Relaxed structures from a DFT study of these cases:
- C on O's site with added F near the interface of amorphous SiO2 on amorphous InGaZnO4 (model 2)
- C on O's site near the interface of amorphous SiO2 on amorphous InGaZnO4 (model 2)

They can include metastable forms and reference structures, such as a clean host or a free molecule. Learned potentials proposed many of the starting structures, and made any amorphous part.

A periodic cell (CFGa20In20O149Si35Zn20, charge +2, net moment 1 μB), relaxed in r2SCAN:
246
Lattice="11 0 0 0 11 0 0 0 26.7144" pbc="T T T"
In 10.996 9.028 0.03
In 8.426 5.8 0.092
Zn 9.036 1.162 0.219
O 7.007 1.468 0.172
O 3.551 9.02 0.157
Zn 10.762 3.514 0.58
O 7.26 3.965 0.563
O 6.729 6.908 0.755
Zn 5.889 0.162 0.906
O 6.784 9.476 0.907
O 9.739 10.539 0.985
Ga 2.567 10.486 1.063
Zn 2.683 7.523 1.206
O 9.746 7.803 1.272
Zn 2.402 2.542 1.678
O 3.976 6.212 1.703
O 4.239 0.052 1.771
O 9.603 2.415 1.826
O 1.464 9.154 1.793
O 1.073 4.072 1.979
O 1.625 0.838 2.1
O 9.113 5.328 2.097
In 8.497 9.22 2.242
Zn 10.735 6.565 2.321
Zn 10.584 0.699 2.404
In 7.922 3.441 2.579
In 5.743 6.656 2.589
O 1.506 6.809 2.958
O 3.48 3.266 3.06
In 2.853 5.217 3.176
O 6.627 2.018 3.381
Ga 4.591 10.263 3.43
O 7.484 7.651 3.456
Ga 1.673 8.57 3.594
O 8.964 10.791 3.555
In 0.057 3.567 3.703
O 6.787 5.075 3.659
O 3.576 8.744 3.706
Ga 8.52 5.995 3.817
O 6.379 10.184 3.786
Zn 4.852 2.395 4.035
Zn 1.958 0.778 4.101
O 0.257 1.638 4.299
Ga 7.386 0.668 4.408
O 9.181 4.041 4.386
O 4.482 6.243 4.434
O 10.077 6.784 4.401
O 3.851 0.62 4.464
O 0.964 9.992 4.567
Zn 10.142 0.125 5.111
O 1.547 4.614 5.089
Zn 6.904 8.681 5.116
Ga 5.793 5.157 5.347
Ga 3.763 7.707 5.44
O 1.835 7.765 5.568
O 8.651 1.303 5.659
O 4.615 3.655 5.659
In 0.271 6.302 6.037
O 5.034 8.999 6.009
Ga 2.799 3.621 6.11
O 6.756 6.769 6.147
O 6.169 0.956 6.201
O 8.259 9.504 6.252
In 9.09 3.2 6.397
O 7.112 4.231 6.413
Ga 1.141 9.477 6.393
In 4.291 0.087 6.476
O 2.536 1.812 6.485
O 0.013 10.941 6.88
O 9.645 5.223 6.987
O 4.048 6.624 7.025
Zn 6.15 2.692 7.193
Zn 7.824 0.31 7.26
Ga 7.881 5.795 7.26
O 2.68 9.933 7.294
Ga 0.948 1.395 7.404
O 10.899 2.9 7.493
Zn 5.627 7.707 7.498
O 10.923 8.38 7.463
Ga 9.082 8.788 7.688
O 2.635 4.15 7.914
O 7.996 2.198 8.109
O 1.1 6.218 8.194
Ga 2.99 6.008 8.33
Zn 0.585 4.338 8.515
O 8.628 7.176 8.501
O 4.49 0.634 8.588
Zn 3.313 2.442 8.761
O 5.356 3.075 8.919
O 6.774 5.518 8.899
O 8.329 10.036 8.886
O 1.651 1.335 9.131
Ga 0.85 7.965 9.084
O 5.478 8.691 9.069
In 3.672 9.776 9.156
O 2.679 7.915 9.523
Ga 8.455 2.597 9.803
Ga 5.442 4.628 9.873
O 3.927 5.706 9.913
Ga 8.216 5.991 9.925
O 9.877 1.508 10.225
O 0.213 9.333 10.22
Zn 9.695 10.594 10.152
O 9.019 4.35 10.303
In 5.202 1.418 10.444
In 6.97 9.035 10.4
Ga 0.631 1.973 10.484
O 0.902 3.825 10.707
O 0.585 6.612 10.709
O 3.663 2.832 10.756
O 3.408 10.658 11.044
O 7.222 2.11 11.13
Ga 3.64 7.144 11.168
O 7.896 7.215 11.234
C 10.607 6.426 11.366
O 5.96 10.67 11.367
Ga 2.615 4.035 11.588
O 5.967 4.831 11.645
O 8.58 9.836 11.682
In 1.508 10.143 11.7
Zn 10.23 4.421 11.883
O 5.253 7.917 11.893
O 0.851 1.123 12.086
O 2.883 5.774 12.32
O 2.675 8.357 12.298
In 9.546 8.175 12.534
In 7.431 0.439 12.621
Zn 6.906 3.457 12.62
In 6.619 6.465 12.802
In 4.345 9.758 12.772
O 2.542 3.442 13.339
O 0.286 9.188 13.301
Zn 1.635 7.188 13.396
O 8.102 4.776 13.495
O 6.096 2.013 13.565
O 10.337 3.541 13.621
F 10.839 6.592 13.597
O 2.419 10.588 13.804
O 8.968 0.79 13.857
In 0.96 2.115 13.882
O 8.105 7.558 13.924
O 5.654 10.612 14.155
In 3.434 5.028 14.309
O 5.245 6.241 14.429
Si 1.131 9.945 14.511
Si 9.146 4.149 14.611
Si 5.56 1.111 14.813
O 0.144 0.135 15.044
Si 9.492 0.044 15.16
O 2.225 6.505 15.193
O 4.069 1.542 15.263
O 8.949 9.528 15.26
O 8.291 3.051 15.428
Si 8.136 8.15 15.445
O 4.023 8.299 15.624
O 1.61 2.595 15.711
Si 5.269 7.263 15.735
O 1.434 8.928 15.717
O 9.795 5.081 15.777
O 6.569 8.184 15.852
O 6.536 1.256 16.103
Si 2.537 7.82 16.124
Si 3.111 2.448 16.187
O 3.876 3.993 16.187
O 9.112 0.794 16.523
Si 7.954 1.918 16.534
O 8.881 7.322 16.58
O 5.05 6.25 16.971
Si 9.382 5.891 17.134
Si 4.628 4.774 17.473
O 3.098 1.96 17.698
O 2.554 7.623 17.696
O 5.902 3.93 17.899
O 8.19 5.146 17.925
O 7.989 2.504 18.026
O 10.559 6.182 18.195
O 0.707 0.8 18.441
Si 7.387 3.898 18.56
O 3.593 4.866 18.675
Si 1.964 1.795 18.837
O 1.35 3.22 19.277
Si 2.564 7.964 19.286
O 9.847 9.786 19.281
Si 10.819 0.069 19.606
O 2.986 9.492 19.561
Si 10.836 6.57 19.761
O 1.107 7.56 19.824
O 2.853 1.126 20.012
O 3.628 7.056 20.067
O 7.376 3.919 20.161
Si 3.765 5.461 20.191
O 9.879 1.151 20.381
O 9.651 7.439 20.454
O 0.096 5.172 20.55
Si 9.254 9.003 20.626
Si 2.527 10.658 20.601
Si 1.221 4.008 20.69
O 5.231 5.225 20.742
O 0.929 10.547 20.677
O 7.66 9.066 20.971
O 2.623 4.742 21.063
Si 6.479 4.467 21.402
Si 9.352 0.602 21.825
O 0.946 2.866 21.798
O 7.731 0.553 21.922
O 9.783 9.989 21.859
O 3.152 10.573 22.056
Si 7.199 10.024 22.23
O 5.884 3.239 22.262
O 7.306 5.505 22.286
O 5.606 9.889 22.312
O 10.009 1.517 22.979
Si 4.394 10.637 23.061
Si 0.436 2.263 23.197
O 9.6 4.99 23.41
O 8.817 7.416 23.377
O 4.915 1.107 23.463
Si 8.249 5.897 23.536
Si 5.334 2.644 23.639
O 7.796 9.73 23.721
O 1.378 1.218 24.027
O 3.974 3.383 24.192
O 0.458 3.477 24.25
O 0.935 6.006 24.27
Si 8.857 8.688 24.378
O 3.897 9.92 24.411
Si 10.768 4.899 24.495
O 6.485 2.862 24.775
O 3.215 7.342 24.801
O 10.293 9.215 24.824
O 7.555 5.657 24.947
Si 2.051 6.368 25.382
O 5.591 8.291 25.446
Si 4.013 8.64 25.37
Si 1.221 1.255 25.65
Si 3.476 3.531 25.717
O 8.173 8.2 25.802
O 2.746 4.957 25.923
O 10.243 4.92 26.055
O 10.807 1.818 26.216
O 1.546 10.787 26.243
O 2.403 2.35 26.253
Si 6.384 2.933 26.391
Si 6.743 8.244 26.544
O 1.301 7.143 26.592
O 4.77 3.191 26.69

A periodic cell (CFGa20In20O149Si35Zn20, charge +2, net moment 1 μB), relaxed in r2SCAN:
246
Lattice="11 0 0 0 11 0 0 0 26.7144" pbc="T T T"
In 0.001 9.024 0.045
In 8.407 5.773 0.077
Zn 9.036 1.161 0.229
O 7.006 1.449 0.181
O 3.554 9.025 0.151
O 7.262 3.941 0.549
Zn 10.762 3.512 0.589
O 6.718 6.889 0.746
Zn 5.891 0.138 0.907
O 6.798 9.459 0.911
O 9.744 10.542 0.994
Ga 2.571 10.487 1.069
Zn 2.691 7.527 1.208
O 9.756 7.815 1.298
Zn 2.398 2.542 1.692
O 3.978 6.214 1.709
O 4.243 0.046 1.775
O 9.604 2.416 1.834
O 1.473 9.152 1.798
O 1.068 4.072 1.991
O 1.631 0.836 2.111
O 9.102 5.33 2.093
Zn 10.737 6.555 2.321
In 8.505 9.228 2.255
Zn 10.589 0.702 2.416
In 7.927 3.446 2.582
In 5.748 6.656 2.592
O 1.507 6.807 2.961
O 3.477 3.268 3.071
In 2.855 5.221 3.182
O 6.637 2.03 3.397
Ga 4.6 10.262 3.435
O 7.486 7.653 3.461
Ga 1.671 8.567 3.598
O 8.97 10.805 3.565
In 0.066 3.566 3.725
O 6.793 5.079 3.665
O 3.577 8.746 3.708
Ga 8.526 5.998 3.822
O 6.391 10.197 3.781
Zn 4.858 2.401 4.036
Zn 1.967 0.776 4.114
O 0.262 1.633 4.309
Ga 7.397 0.68 4.424
O 9.191 4.056 4.402
O 4.49 6.248 4.435
O 10.081 6.782 4.413
O 3.866 0.621 4.465
O 0.971 9.99 4.575
Zn 10.14 0.126 5.126
O 1.552 4.616 5.102
Zn 6.918 8.694 5.11
Ga 5.8 5.167 5.353
Ga 3.764 7.714 5.434
O 1.836 7.758 5.568
O 8.662 1.328 5.676
O 4.625 3.66 5.66
O 5.044 9.015 5.992
Ga 2.81 3.617 6.11
In 0.266 6.302 6.059
O 6.182 0.969 6.214
O 6.757 6.78 6.171
O 8.272 9.54 6.228
In 9.094 3.231 6.417
O 7.109 4.254 6.429
Ga 1.148 9.462 6.397
In 4.301 0.093 6.477
O 2.54 1.804 6.458
O 0.017 10.923 6.892
O 9.637 5.253 7.046
O 4.055 6.65 7.021
Zn 6.162 2.708 7.195
Zn 7.838 0.352 7.278
Ga 7.869 5.813 7.308
O 2.697 9.91 7.288
Ga 0.957 1.39 7.384
O 10.925 2.907 7.47
Zn 5.63 7.753 7.478
O 10.918 8.351 7.451
Ga 9.09 8.827 7.663
O 2.673 4.141 7.917
O 8.022 2.247 8.14
O 1.124 6.193 8.217
Ga 3.016 6.009 8.33
Zn 0.641 4.306 8.527
O 8.553 7.269 8.513
O 4.503 0.612 8.583
Zn 3.338 2.432 8.771
O 5.363 3.089 8.922
O 8.335 10.074 8.872
O 6.984 5.421 9.005
O 1.686 1.308 9.097
Ga 0.807 7.941 9.095
O 5.475 8.673 9.083
In 3.656 9.75 9.155
O 2.637 7.865 9.559
Ga 8.525 2.653 9.827
Ga 5.545 4.643 9.871
O 4.052 5.74 9.854
Ga 8.452 6.037 9.958
Zn 9.73 10.613 10.112
O 9.924 1.524 10.216
O 0.277 9.414 10.154
In 5.276 1.402 10.399
O 9.164 4.36 10.391
In 7.004 8.998 10.384
Ga 0.692 1.934 10.467
O 10.764 6.738 10.466
O 1.02 3.784 10.652
O 3.682 2.707 10.781
O 3.427 10.603 11.045
O 7.265 2.132 11.128
Ga 3.696 7.122 11.152
O 8.082 7.207 11.332
O 5.985 10.655 11.341
C 0.25 6.197 11.441
Ga 2.706 3.959 11.597
O 8.585 9.884 11.649
O 5.953 4.801 11.676
In 1.532 10.111 11.692
Zn 10.41 4.364 11.917
O 5.318 7.902 11.86
O 0.877 1.106 12.083
O 3.018 5.702 12.263
O 2.694 8.294 12.308
In 7.421 0.464 12.599
Zn 6.925 3.447 12.64
In 6.629 6.426 12.8
In 9.395 8.358 12.761
In 4.353 9.714 12.766
Zn 1.453 7.023 13.134
O 0.269 9.2 13.253
O 2.503 3.454 13.359
O 6.098 1.994 13.561
O 8.066 4.763 13.558
F 10.477 6.748 13.557
O 10.337 3.524 13.654
O 2.41 10.556 13.806
O 8.941 0.74 13.872
In 0.96 2.08 13.886
O 7.9 7.616 14.003
O 5.638 10.591 14.149
In 3.432 5.057 14.293
O 5.242 6.258 14.453
Si 1.11 9.922 14.492
Si 9.137 4.135 14.634
Si 5.548 1.09 14.805
O 0.12 0.111 15.034
O 2.091 6.502 15.024
Si 9.475 0.013 15.178
O 4.061 1.54 15.248
O 8.94 9.478 15.25
O 8.325 3.011 15.46
Si 8.019 8.164 15.531
O 3.926 8.249 15.598
O 1.585 2.544 15.722
O 1.343 8.905 15.704
O 9.781 5.089 15.785
Si 5.209 7.27 15.767
Si 2.424 7.758 16.035
O 6.47 8.239 15.993
O 6.526 1.229 16.094
Si 3.094 2.434 16.177
O 3.833 3.992 16.169
O 9.082 0.733 16.549
Si 7.942 1.879 16.549
O 8.788 7.298 16.617
O 4.983 6.241 16.989
Si 9.349 5.878 17.146
Si 4.606 4.744 17.461
O 2.438 7.508 17.609
O 3.101 1.952 17.691
O 5.903 3.907 17.827
O 8.19 5.098 17.945
O 7.961 2.454 18.044
O 10.533 6.189 18.189
O 0.7 0.789 18.431
Si 7.359 3.858 18.552
O 3.608 4.778 18.694
Si 1.967 1.772 18.83
Si 2.526 7.914 19.189
O 1.359 3.194 19.287
O 9.83 9.775 19.277
O 2.942 9.452 19.436
Si 10.817 0.049 19.596
Si 10.82 6.549 19.76
O 1.103 7.519 19.816
O 2.858 1.073 19.988
O 3.631 7.037 19.952
O 7.305 3.885 20.149
Si 3.756 5.452 20.177
O 9.895 1.137 20.387
O 0.065 5.139 20.532
O 9.65 7.427 20.463
Si 2.529 10.588 20.535
Si 9.256 8.992 20.631
O 0.932 10.497 20.645
Si 1.213 3.998 20.688
O 5.206 5.252 20.782
O 7.667 9.055 20.985
O 2.595 4.773 21.057
Si 6.451 4.46 21.406
Si 9.367 0.59 21.832
O 0.96 2.862 21.807
O 7.746 0.541 21.935
O 9.796 9.977 21.861
O 3.175 10.454 21.979
Si 7.216 10.012 22.249
O 5.854 3.239 22.271
O 7.326 5.479 22.265
O 5.628 9.868 22.336
O 10.024 1.508 22.983
Si 4.376 10.6 23.027
Si 0.448 2.256 23.205
O 4.843 1.097 23.401
O 9.612 4.976 23.41
O 8.816 7.396 23.377
Si 8.253 5.874 23.526
Si 5.297 2.618 23.631
O 7.82 9.719 23.736
O 1.387 1.211 24.037
O 3.953 3.369 24.203
O 0.468 3.47 24.259
O 0.941 5.999 24.281
Si 8.868 8.661 24.387
O 3.872 9.902 24.386
Si 10.775 4.891 24.501
O 6.452 2.799 24.771
O 3.227 7.325 24.814
O 10.304 9.182 24.835
O 7.545 5.622 24.928
Si 2.056 6.361 25.394
O 5.598 8.31 25.444
Si 4.013 8.638 25.365
Si 1.218 1.251 25.66
Si 3.47 3.522 25.731
O 8.179 8.162 25.806
O 2.744 4.948 25.941
O 10.24 4.914 26.058
O 10.804 1.816 26.22
O 2.398 2.344 26.27
O 1.542 10.783 26.253
Si 6.376 2.905 26.388
Si 6.747 8.232 26.544
O 1.305 7.139 26.602
O 4.768 3.181 26.698

A periodic cell (CFGa20In20O149Si35Zn20, charge +2, net moment 1 μB), relaxed in r2SCAN:
246
Lattice="11 0 0 0 11 0 0 0 26.7144" pbc="T T T"
O 4.736 3.19 0.026
In 10.984 9.031 0.012
In 8.432 5.865 0.108
O 3.506 9.045 0.109
Zn 9.021 1.176 0.225
O 7.001 1.515 0.201
Zn 10.743 3.528 0.576
O 7.216 4.026 0.591
O 6.673 6.941 0.727
Zn 5.879 0.199 0.903
O 6.773 9.512 0.878
O 9.734 10.544 0.961
Ga 2.537 10.504 1.065
Zn 2.666 7.561 1.207
O 9.707 7.793 1.236
O 4.224 0.045 1.743
Zn 2.358 2.53 1.713
O 3.94 6.231 1.699
O 9.586 2.438 1.82
O 1.443 9.162 1.794
O 1.046 4.083 1.982
O 1.622 0.825 2.141
O 9.103 5.348 2.095
In 8.471 9.231 2.208
Zn 10.715 6.588 2.314
Zn 10.577 0.701 2.404
In 7.902 3.459 2.561
In 5.711 6.662 2.57
O 1.47 6.835 2.962
O 3.437 3.275 3.08
In 2.801 5.23 3.152
O 6.622 2.017 3.345
O 7.457 7.65 3.423
Ga 4.575 10.242 3.393
O 8.943 10.801 3.502
O 6.756 5.088 3.636
Ga 1.654 8.596 3.604
In 0.025 3.56 3.702
O 3.558 8.732 3.697
O 6.366 10.178 3.743
Ga 8.499 6.018 3.804
Zn 4.841 2.373 3.982
Zn 1.942 0.828 4.204
O 0.171 1.617 4.246
O 3.883 0.599 4.438
Ga 7.38 0.656 4.364
O 9.154 4.105 4.378
O 10.039 6.821 4.414
O 4.421 6.228 4.451
O 0.946 9.998 4.607
O 1.513 4.644 5.041
Zn 10.096 0.073 5.094
Zn 6.896 8.682 5.079
Ga 5.756 5.148 5.303
Ga 3.729 7.688 5.464
O 8.638 1.341 5.597
O 4.628 3.614 5.604
O 1.817 7.766 5.564
Ga 2.781 3.595 6.003
In 0.278 6.33 6.01
O 5.034 8.985 5.963
O 6.668 6.782 6.132
O 8.318 9.573 6.069
O 6.186 0.961 6.186
O 2.379 1.784 6.196
In 8.998 3.252 6.328
In 4.328 0.031 6.428
O 7.067 4.282 6.411
Ga 1.122 9.475 6.438
O 10.969 10.944 6.898
Zn 6.108 2.706 7.131
O 9.57 5.358 7.057
O 3.973 6.694 7.134
Zn 7.862 0.433 7.22
Ga 0.874 1.49 7.274
O 10.86 3.014 7.283
Ga 7.769 5.858 7.293
O 2.708 9.885 7.25
Zn 5.582 7.766 7.491
O 10.932 8.339 7.49
Ga 9.146 8.91 7.512
O 2.777 4.068 7.78
O 8.046 2.316 8.099
Ga 2.918 5.842 8.332
O 1.054 6.125 8.253
Zn 10.905 4.538 8.422
O 8.353 7.478 8.394
O 4.452 0.607 8.498
Zn 3.349 2.431 8.693
O 8.474 10.223 8.714
O 1.634 1.441 8.948
O 5.46 3.079 8.903
O 7.049 5.483 9.039
O 5.485 8.794 9.038
In 3.573 9.719 9.13
Ga 0.682 7.853 9.251
O 2.591 7.807 9.649
Ga 8.579 2.754 9.777
Ga 5.59 4.662 9.785
Ga 8.644 6.26 9.833
Zn 9.974 10.732 9.893
O 9.452 4.51 10.008
O 3.868 5.495 9.978
In 7.197 9.104 10.114
O 0.518 9.578 10.085
O 9.993 1.653 10.159
In 5.286 1.297 10.308
Ga 0.762 2.152 10.367
O 10.436 7.021 10.456
O 3.686 2.593 10.645
O 1.206 3.947 10.697
O 3.569 10.659 11.008
O 7.346 2.168 11.102
Zn 0.004 5.287 11.233
Ga 3.49 7.161 11.211
O 7.887 7.279 11.195
Ga 3.007 4.155 11.343
O 6.208 10.63 11.31
O 8.86 9.9 11.409
O 5.844 4.784 11.635
O 5.182 7.787 11.77
In 1.619 10.243 11.754
O 1.05 1.225 11.878
O 2.64 5.872 12.295
In 9.586 8.163 12.334
In 7.79 0.472 12.445
O 2.744 8.528 12.43
Zn 6.28 3.227 12.531
In 4.612 9.674 12.568
In 6.546 6.49 12.684
F 10.849 6.327 12.933
O 3.271 3.428 13.036
Zn 1.565 7.317 13.423
O 0.287 9.014 13.387
O 7.714 4.564 13.539
O 6.304 1.703 13.563
In 1.65 2.083 13.655
O 8.257 7.328 13.802
O 1.986 10.956 13.907
O 10.698 2.748 14.022
C 8.794 4.581 14.079
O 8.419 10.617 14.151
In 3.32 5.006 14.338
O 5.353 10.411 14.281
O 5.231 6.178 14.395
Si 0.919 9.979 14.62
Si 5.529 0.917 14.792
O 4.07 1.586 15.095
Si 9.804 3.383 15.156
O 2.194 6.574 15.162
O 2.098 3.327 15.312
O 10.773 10.842 15.328
Si 8.294 7.544 15.431
Si 9.237 10.333 15.488
Si 5.367 7.155 15.729
O 4.151 8.213 15.71
O 1.624 9.027 15.703
O 8.67 2.43 15.801
O 6.762 7.935 15.774
O 9.32 8.727 15.763
Si 3.329 2.633 16.076
Si 2.623 7.847 16.128
O 6.369 1.167 16.156
O 4.349 3.934 16.218
O 10.447 4.342 16.299
O 8.71 6.235 16.28
O 8.624 0.013 16.81
Si 7.844 1.417 16.775
O 5.236 6.227 17.035
Si 9.651 5.362 17.3
O 2.832 1.932 17.396
Si 4.94 4.732 17.531
O 2.558 7.599 17.696
O 6.254 4 18.007
O 10.58 6.307 18.213
O 7.81 2.005 18.27
O 8.763 4.495 18.312
O 0.595 0.803 18.367
O 3.795 4.707 18.643
Si 1.882 1.779 18.684
Si 7.582 3.518 18.788
O 1.337 3.2 19.218
Si 2.635 7.912 19.29
O 9.858 9.748 19.31
Si 10.808 0.051 19.588
O 3.086 9.425 19.604
O 2.888 1.084 19.74
Si 10.896 6.589 19.802
O 1.187 7.548 19.882
O 3.709 6.95 19.99
Si 3.865 5.36 20.141
O 9.89 1.139 20.379
O 7.424 3.599 20.375
O 0.157 5.156 20.53
O 9.72 7.434 20.536
Si 2.588 10.687 20.499
Si 1.263 3.97 20.649
O 0.99 10.567 20.597
O 5.325 5.134 20.719
Si 9.287 8.99 20.672
O 2.692 4.663 20.989
O 7.691 9.054 21.004
Si 6.48 4.322 21.479
Si 9.368 0.605 21.829
O 0.991 2.837 21.77
O 7.747 0.552 21.918
O 9.829 10.002 21.877
O 3.222 10.803 21.952
Si 7.2 10.031 22.236
O 5.757 3.157 22.32
O 7.286 5.386 22.346
O 5.605 9.913 22.302
O 10.022 1.541 22.966
Si 4.376 10.643 23.046
Si 0.459 2.268 23.181
O 9.609 5.001 23.409
O 8.745 7.402 23.358
Si 8.236 5.866 23.555
O 4.928 1.035 23.656
Si 5.277 2.601 23.73
O 7.8 9.745 23.724
O 1.376 1.219 24.035
O 3.908 3.337 24.249
O 0.478 3.49 24.223
O 0.94 6.008 24.279
O 3.75 9.804 24.264
Si 8.835 8.668 24.366
Si 10.773 4.901 24.495
O 6.447 2.912 24.818
O 3.244 7.263 24.843
O 10.287 9.155 24.801
O 7.566 5.644 24.978
Si 3.972 8.629 25.333
Si 2.037 6.345 25.414
O 5.571 8.382 25.409
Si 1.185 1.256 25.654
Si 3.432 3.51 25.775
O 8.143 8.202 25.791
O 2.69 4.926 25.983
O 10.237 4.925 26.049
O 10.772 1.836 26.195
O 2.368 2.325 26.297
O 1.495 10.788 26.251
Si 6.357 2.974 26.433
Si 6.708 8.279 26.52
O 1.282 7.149 26.601

A periodic cell (CFGa20In20O149Si35Zn20, charge +2, net moment 1 μB), relaxed in r2SCAN:
246
Lattice="11 0 0 0 11 0 0 0 26.7144" pbc="T T T"
In 10.998 8.987 0.037
In 8.427 5.787 0.098
O 3.519 9.007 0.148
Zn 9.048 1.115 0.224
O 7.016 1.438 0.17
O 7.259 3.939 0.55
Zn 10.756 3.479 0.572
O 6.716 6.888 0.754
O 6.779 9.454 0.917
Zn 5.898 0.156 0.951
O 9.747 10.492 0.99
Ga 2.551 10.468 1.087
Zn 2.669 7.519 1.228
O 9.73 7.739 1.259
Zn 2.388 2.491 1.694
O 3.949 6.199 1.716
O 9.601 2.383 1.832
O 1.446 9.123 1.817
O 4.24 10.99 1.787
O 1.057 4.034 1.985
O 9.094 5.284 2.106
O 1.634 0.796 2.154
In 8.483 9.154 2.233
Zn 10.713 6.511 2.334
Zn 10.579 0.637 2.428
In 7.894 3.39 2.557
In 5.724 6.608 2.591
O 3.491 3.245 3.033
O 1.467 6.78 2.994
In 2.815 5.178 3.168
O 6.613 1.937 3.335
Ga 4.561 10.193 3.445
O 7.463 7.586 3.47
O 8.936 10.715 3.536
Ga 1.615 8.544 3.631
In 0.009 3.476 3.676
O 6.75 5.015 3.651
Ga 8.494 5.934 3.825
O 3.514 8.698 3.757
O 6.348 10.106 3.804
Zn 4.837 2.323 4.003
Zn 1.918 0.743 4.23
O 0.164 1.544 4.27
Ga 7.372 0.592 4.376
O 9.148 4.002 4.387
O 10.037 6.723 4.444
O 3.853 0.565 4.466
O 4.426 6.184 4.453
O 0.918 9.923 4.662
O 1.508 4.538 5.064
Zn 6.895 8.614 5.142
Zn 10.093 10.989 5.135
Ga 5.744 5.086 5.331
Ga 3.704 7.645 5.47
O 8.62 1.233 5.625
O 4.595 3.56 5.63
O 1.762 7.693 5.632
In 0.277 6.186 6.027
O 5.012 8.937 6.011
Ga 2.761 3.503 6.059
O 6.152 0.914 6.213
O 6.649 6.701 6.178
O 8.311 9.481 6.189
O 2.37 1.696 6.308
In 9.018 3.129 6.355
O 7.076 4.186 6.404
In 4.294 0.017 6.471
Ga 1.093 9.372 6.52
O 10.944 10.853 6.945
O 9.614 5.178 7.051
O 3.931 6.613 7.084
Zn 7.803 0.281 7.245
Zn 6.102 2.652 7.201
Ga 7.806 5.754 7.281
O 2.68 9.886 7.279
Ga 0.874 1.356 7.396
O 10.827 2.852 7.44
Zn 5.527 7.683 7.517
O 10.948 8.336 7.725
Ga 9.127 8.818 7.656
O 2.716 3.99 7.839
O 7.977 2.151 8.099
Ga 2.917 5.776 8.315
O 1.046 6.029 8.322
O 8.496 7.243 8.36
Zn 10.953 4.415 8.528
O 4.45 0.633 8.57
Zn 3.294 2.39 8.789
O 5.383 3.114 8.948
O 8.304 10.041 8.856
O 7.072 5.346 9.02
O 1.636 1.262 9.1
O 5.315 8.655 9.099
In 3.516 9.782 9.168
Ga 0.613 7.635 9.418
O 2.474 7.907 9.716
Ga 8.557 2.584 9.751
Ga 8.637 6.074 9.833
Ga 5.579 4.693 9.864
O 3.985 5.695 9.865
O 9.381 4.285 10.028
Zn 9.675 10.604 10.139
O 9.97 1.485 10.178
In 6.885 9.05 10.339
In 5.305 1.459 10.37
Ga 0.717 1.984 10.49
O 0.061 9.222 10.59
O 10.446 6.58 10.656
O 3.636 2.663 10.77
O 1.07 3.809 10.792
O 3.396 10.661 11.045
O 7.332 2.168 11.103
Ga 3.681 7.223 11.084
O 7.855 7.191 11.097
O 5.974 10.741 11.349
Ga 2.807 4.047 11.541
Zn 10.531 4.679 11.635
O 8.496 9.844 11.612
O 5.867 4.837 11.7
O 5.299 7.962 11.842
In 1.549 10.168 11.787
In 9.55 8.085 12.033
O 0.876 1.148 12.122
O 2.939 5.827 12.241
O 2.767 8.435 12.387
In 7.498 0.469 12.607
Zn 6.949 3.5 12.573
In 6.671 6.503 12.744
In 4.427 9.814 12.751
Zn 1.767 7.018 13.21
O 2.721 3.515 13.318
O 8.112 4.846 13.427
O 6.166 2.05 13.515
O 10.472 3.858 13.482
C 0.098 7.973 13.631
O 0.384 9.301 13.633
O 9.126 0.808 13.767
In 1.01 2.325 13.792
O 8.201 7.602 13.786
O 2.526 10.711 13.852
O 5.715 10.675 14.15
In 3.569 5.08 14.307
O 5.317 6.277 14.398
Si 9.208 4.265 14.505
Si 5.615 1.185 14.78
Si 1.359 10.16 14.767
F 10.719 7.578 14.854
Si 9.58 0.093 15.12
O 0.243 0.265 15.143
O 2.3 6.581 15.137
O 4.127 1.623 15.233
O 9.001 9.597 15.212
O 8.462 3.063 15.287
Si 8.211 8.2 15.308
O 1.663 2.72 15.639
O 4.125 8.318 15.649
O 9.781 5.183 15.72
Si 5.376 7.295 15.707
O 6.635 8.262 15.694
O 1.667 9.114 15.922
O 6.596 1.396 16.055
Si 3.151 2.521 16.147
Si 2.65 7.841 16.141
O 3.935 4.051 16.19
O 9.141 0.832 16.471
Si 8.046 2.006 16.451
O 8.819 7.383 16.547
O 5.198 6.268 16.946
Si 9.359 5.972 17.096
Si 4.704 4.819 17.473
O 3.084 1.968 17.633
O 2.663 7.52 17.696
O 8.107 2.61 17.934
O 5.94 3.927 17.911
O 8.184 5.225 17.913
O 10.556 6.235 18.144
O 0.715 0.798 18.408
Si 7.438 3.94 18.542
O 3.649 4.92 18.656
Si 1.978 1.788 18.796
O 1.377 3.211 19.256
Si 2.611 7.939 19.272
O 9.862 9.781 19.261
O 3.018 9.478 19.507
Si 10.837 0.062 19.58
Si 10.86 6.579 19.717
O 1.135 7.561 19.772
O 2.886 1.108 19.949
O 7.421 3.91 20.145
O 3.649 7.059 20.121
Si 3.8 5.462 20.195
O 9.902 1.144 20.362
O 9.686 7.437 20.442
O 0.128 5.172 20.491
Si 2.56 10.644 20.55
Si 9.279 8.998 20.61
O 0.962 10.537 20.634
Si 1.244 4.002 20.666
O 5.266 5.204 20.735
O 2.652 4.721 21.04
O 7.687 9.052 20.964
Si 6.511 4.438 21.392
Si 9.373 0.594 21.806
O 0.959 2.873 21.788
O 9.815 9.985 21.838
O 7.752 0.538 21.903
O 3.186 10.56 22.005
O 5.904 3.211 22.248
Si 7.221 10.009 22.222
O 7.326 5.474 22.285
O 5.63 9.864 22.31
O 10.026 1.513 22.958
Si 4.405 10.611 23.04
Si 0.453 2.254 23.186
O 4.922 1.081 23.447
O 9.614 4.972 23.411
O 8.815 7.397 23.377
Si 8.26 5.874 23.539
Si 5.344 2.618 23.626
O 7.824 9.724 23.711
O 1.383 1.2 24.02
O 3.984 3.355 24.185
O 0.471 3.459 24.249
O 0.941 5.986 24.282
Si 8.859 8.666 24.382
O 3.878 9.891 24.378
Si 10.776 4.878 24.501
O 6.495 2.83 24.763
O 3.214 7.318 24.806
O 10.299 9.175 24.832
O 7.565 5.635 24.949
Si 2.059 6.341 25.393
Si 3.996 8.63 25.366
O 5.577 8.293 25.452
Si 1.22 1.232 25.645
Si 3.482 3.498 25.712
O 8.157 8.189 25.8
O 2.758 4.927 25.923
O 10.242 4.894 26.058
O 10.802 1.792 26.206
O 2.402 2.324 26.251
O 1.539 10.77 26.257
Si 6.391 2.899 26.379
Si 6.73 8.229 26.547
O 1.304 7.109 26.606
O 4.778 3.151 26.679
